Relaxed surfaces of HgSnAl2As4 (I-42m)

Miller indices refer to the conventional cell with roughly a = 5.9 Å, c = 11.8 Å. A slab's termination, or an adsorbate's site, needn't be the most stable one. Unless it was free, the lattice is the bulk crystal's, which may come from another functional.

A (100) slab (8 Al, 16 As, 4 Hg and 4 Sn atoms), relaxed in r2SCAN:
32
Lattice="5.8952 0 0 0 11.7035 0 0 0 26.049" pbc="T T F"
Hg 2.948 5.852 6.806
As 0.812 0.951 7.273
As 5.083 10.753 7.273
Sn 2.948 0 8.585
Al 0.249 2.392 9.202
Al 5.646 9.311 9.202
As 1.579 4.317 9.894
As 4.316 7.386 9.894
As 4.155 1.617 10.233
As 1.74 10.087 10.233
Sn 0 5.852 11.374
Hg 0 0 11.518
Al 2.768 3.051 11.641
Al 3.127 8.652 11.641
As 4.405 4.319 12.955
As 1.49 7.385 12.955
As 1.458 1.533 13.094
As 4.438 10.17 13.094
Al 5.715 2.8 14.408
Al 0.18 8.903 14.408
Hg 2.948 5.852 14.531
Sn 2.948 0 14.675
As 1.208 4.235 15.816
As 4.687 7.469 15.816
As 4.526 1.535 16.155
As 1.369 10.169 16.155
Al 3.197 3.459 16.847
Al 2.698 8.244 16.847
Sn 0 5.852 17.464
As 3.76 4.901 18.776
As 2.136 6.803 18.776
Hg 0 0 19.243

A (100) slab (8 Al, 16 As, 4 Hg and 4 Sn atoms), relaxed in r2SCAN with the first 16 atoms held:
32
Lattice="5.8952 0 0 0 11.7035 0 0 0 27.5335" pbc="T T F"
As 4.411 1.587 11.551
As 1.463 4.265 11.572
As 4.432 7.438 11.572
As 1.485 10.117 11.551
Hg 0 0 13.035
Al 2.948 2.926 13.035
Sn 0 5.852 13.035
Al 2.948 8.778 13.035
As 1.485 1.587 14.52
As 4.432 4.265 14.498
As 1.463 7.438 14.498
As 4.411 10.117 14.52
Sn 2.948 0 15.983
Al 0 2.926 15.983
Hg 2.948 5.852 15.983
Al 0 8.778 15.983
Hg 0.113 11.585 8.131
As 4.35 9.759 8.485
As 1.801 1.668 8.575
Hg 1.95 6.97 9.989
Sn 3.091 11.546 10.056
Al 0.001 8.737 10.162
Al 0.459 2.429 10.468
As 1.293 4.305 17.423
As 4.608 7.392 17.421
As 4.566 1.51 17.556
As 1.337 10.184 17.551
Al 3.29 3.423 18.361
Al 2.611 8.27 18.358
Sn 0.003 5.847 19.074
As 3.752 4.881 20.333
As 2.147 6.818 20.333

A (110) slab (6 Al, 12 As, 3 Hg and 3 Sn atoms), relaxed in r2SCAN with the first 8 atoms held:
24
Lattice="7.1847 0 0 -2.3475 6.7904 0 0 0 24.7165" pbc="T T F"
Al 3.592 0 11.324
As 3.711 2.475 11.309
Al -1.174 3.395 11.324
As -1.055 5.87 11.339
Sn 0 0 13.408
As -0.092 2.606 13.408
Hg 2.419 3.395 13.408
As 2.344 6.026 13.408
As -1.082 5.889 6.657
As 3.573 2.573 7.017
Al 3.22 0.164 7.641
Al 5.734 3.693 7.641
Hg -2.129 6.635 8.985
Sn 2.39 3.415 9.212
As -0.072 2.526 9.284
As 2.426 6.033 9.284
As 3.767 2.435 15.521
Al -1.119 3.387 15.537
As -1.044 5.862 15.472
Al 1.27 6.741 15.537
Hg 6.828 0.254 17.107
Sn 2.101 3.621 17.059
As -0.192 2.762 17.732
As 2.164 6.07 17.732

A (103) slab (16 Al, 32 As, 8 Hg and 8 Sn atoms), relaxed in r2SCAN:
64
Lattice="5.8952 0 0 0 21.2074 0 0 0 27.2933" pbc="T T F"
As 4.29 5.331 7.414
Sn 5.161 2.845 7.572
As 4.218 9.178 8.052
As 2.273 15.118 8.103
As 1.597 19.454 8.1
Al 5.494 7.135 8.507
Al 2.86 17.425 8.748
Hg 2.708 0.461 8.899
Hg 5.089 11.457 8.87
As 1.478 2.831 9.066
Al 2.955 4.816 9.404
As 4.13 13.872 9.384
Al 0.324 15.248 9.748
As 1.545 6.808 9.872
As 4.873 17.314 10.028
Sn 2.869 9.034 10.298
Sn 0.269 19.526 10.364
As 4.585 0.379 10.794
As 1.344 11.145 10.785
Al 0.116 2.382 11.103
As 4.455 4.334 11.336
Al 2.935 12.997 11.385
As 1.539 14.935 11.831
Hg 5.798 6.546 11.948
Hg 3.159 17.028 12.053
As 4.328 8.651 12.478
As 1.673 19.163 12.545
Al 0.019 10.533 12.817
Al 3.154 21.124 12.794
As 1.592 1.858 13.017
As 4.44 12.472 13.27
Sn 2.951 4.03 13.432
Sn 0.004 14.575 13.861
As 1.492 6.133 14.024
As 4.54 16.747 14.276
Al 2.967 8.072 14.477
Al 0.206 18.689 14.499
As 4.62 20.65 14.749
As 1.38 9.954 14.815
Hg 0.212 1.577 15.24
Hg 2.85 12.059 15.345
As 4.486 3.67 15.463
Al 5.882 5.607 15.909
As 1.508 14.27 15.957
Al 3.064 16.223 16.19
As 4.291 7.46 16.508
As 1.638 18.226 16.499
Sn 3.216 20.286 16.929
Sn 5.817 9.571 16.996
As 1.925 1.291 17.266
As 4.493 11.797 17.421
Al 3.271 3.357 17.545
As 1.183 4.733 17.909
Al 0.007 13.789 17.889
As 4.426 15.774 18.227
Hg 2.141 7.148 18.424
Hg 5.656 18.144 18.394
Al 5.807 1.18 18.545
Al 2.546 11.47 18.787
As 5.22 3.487 19.19
As 1.271 9.426 19.241
As 4.545 20.359 19.194
Sn 2.213 15.76 19.721
As 1.342 13.274 19.88

A (102) slab (10 Al, 20 As, 5 Hg and 5 Sn atoms), relaxed in r2SCAN:
40
Lattice="5.8952 0 0 0 16.6128 0 0 0 22.777" pbc="T T F"
As 1.615 8.176 6.791
As 1.25 4.338 7.007
As 1.457 16.333 6.969
As 1.339 12.426 7.239
Hg 2.463 2.094 7.471
Al 2.637 6.156 7.73
Sn 2.661 10.269 7.792
Al 2.633 14.418 7.88
As 4.515 2.133 9.212
Al 0.153 4.102 9.176
As 4.588 6.13 9.214
Hg 0.322 8.249 9.17
Sn 0.097 16.59 9.176
As 4.573 14.376 9.3
Al 0.079 12.348 9.376
As 4.55 10.332 9.543
Al 3.086 2.042 11.223
As 1.586 4.02 11.25
As 1.531 0.085 11.39
Sn 3.117 6.153 11.388
As 1.531 12.221 11.387
Hg 2.921 14.459 11.388
As 1.586 8.286 11.527
Al 3.086 10.264 11.554
As 4.55 1.974 13.233
Al 0.079 16.571 13.401
As 4.573 14.543 13.477
Hg 0.322 4.057 13.607
As 4.588 6.176 13.563
Al 0.153 8.204 13.601
As 4.515 10.173 13.565
Sn 0.097 12.329 13.601
Al 2.633 14.501 14.897
Sn 2.661 2.037 14.985
Al 2.637 6.15 15.047
Hg 2.463 10.212 15.306
As 1.339 16.493 15.538
As 1.25 7.968 15.77
As 1.457 12.586 15.808
As 1.615 4.13 15.986
